Relaxed point defects in ZnAl2O4 (Fd-3m)

Each is one defect in a periodic cell, named by the atoms that it adds and removes. Nearby atoms may have rearranged, and its site needn't be the most stable one. Unless it was free, the lattice is the bulk crystal's, which may come from another functional.

One O vacancy (Al32O63Zn16), relaxed in r2SCAN:
111
Lattice="-8.0786 8.0786 0 0 -8.0786 -8.0786 -8.0786 0 8.0786" pbc="T T T"
O -2.134 -6.168 -6.168
O -6.168 -2.134 -6.168
Al -4.035 -6.058 -6.058
Al -6.058 -4.035 -6.058
Al -8.069 -1.994 -6.066
Al -10.073 0.009 -6.066
O -4.152 -4.152 -5.942
O -8.17 -0.092 -5.946
Zn -1.007 -5.051 -5.051
Zn -5.051 -1.007 -5.051
O -4.152 -5.942 -4.152
O -5.942 -4.152 -4.152
O -8.203 -1.914 -4.155
O -9.993 -0.124 -4.155
Al -6.058 -6.058 -4.035
Al -4.038 -4.038 -4.038
Al -2.018 -2.018 -4.036
Al -8.09 -0.011 -4.047
Al -6.086 1.992 -4.014
O -2.13 -3.923 -3.923
O -3.923 -2.13 -3.923
O -6.18 0.102 -3.913
O -7.977 1.899 -3.913
Zn -7.072 -3.032 -3.032
Zn -11.111 1.007 -3.032
O -10.229 -2.151 -2.151
O -6.168 -6.168 -2.134
O -3.923 -3.923 -2.13
O -2.13 -2.13 -2.13
O -7.97 0.108 -2.132
O -6.176 1.902 -2.129
Al -8.069 -6.066 -1.994
Al -2.018 -4.036 -2.018
Al -4.036 -2.018 -2.018
Al -14.145 0.009 -1.994
Al -6.065 -0.007 -2.011
Al -8.086 2.013 -2.011
O -8.203 -4.155 -1.914
O -5.946 -1.906 -1.906
O -12.234 -0.124 -1.914
O -4.157 -0.112 -1.905
O -9.985 2.133 -1.906
O -8.19 3.922 -1.905
Zn -5.051 -5.051 -1.007
Zn -9.103 -1.024 -1.024
Zn -0.998 -0.998 -0.998
Zn -5.051 3.027 -0.992
O -8.17 -5.946 -0.092
O -9.993 -4.155 -0.124
O -12.234 -1.914 -0.124
O -4.157 -1.905 -0.112
O -14.024 -0.092 -0.092
O -5.945 -0.112 -0.112
O -8.191 2.133 -0.112
O -9.984 3.922 -0.112
Al -10.073 -6.066 0.009
Al -8.09 -4.047 -0.011
Al -14.145 -1.994 0.009
Al -6.065 -2.011 -0.007
Al -12.126 -0.011 -0.011
Al -4.034 0.004 0.004
Al -10.09 2.013 -0.007
Al -8.075 4.045 0.004
O -6.18 -3.913 0.102
O -7.97 -2.132 0.108
O -10.21 0.108 0.108
O -2.135 0.114 0.114
O -11.992 1.899 0.102
O -3.919 1.906 0.117
O -6.173 4.159 0.117
O -7.964 5.943 0.114
Zn -11.111 -3.032 1.007
Zn -7.065 1.014 1.014
Zn -11.113 5.044 1.006
Zn -14.886 1.271 1.271
O -7.977 -3.913 1.899
O -6.176 -2.129 1.902
O -11.992 0.102 1.899
O -3.919 0.117 1.906
O -10.207 1.902 1.902
O -7.962 4.159 1.906
Al -6.086 -4.014 1.992
Al -8.086 -2.011 2.013
Al -10.09 -0.007 2.013
Al -12.093 1.992 1.992
O -9.985 -1.906 2.133
O -8.191 -0.112 2.133
O -5.943 2.136 2.136
O -12.283 3.874 2.1
O -9.986 6.172 2.125
Zn -5.051 -0.992 3.027
Zn -9.071 3.027 3.027
O -8.19 -1.905 3.922
O -9.984 -0.112 3.922
O -12.283 2.1 3.874
O -14.057 3.874 3.874
Al -8.075 0.004 4.045
Al -12.137 4.02 4.02
Al -10.109 6.048 4.024
O -10.238 4.132 4.132
O -12.025 5.92 4.132
O -6.173 0.117 4.159
O -7.962 1.906 4.159
Zn -11.113 1.006 5.044
Zn -15.151 5.044 5.044
O -7.964 0.114 5.943
O -12.025 4.132 5.92
Al -10.109 4.024 6.048
Al -12.133 6.048 6.048
O -9.986 2.125 6.172
O -14.033 6.172 6.172
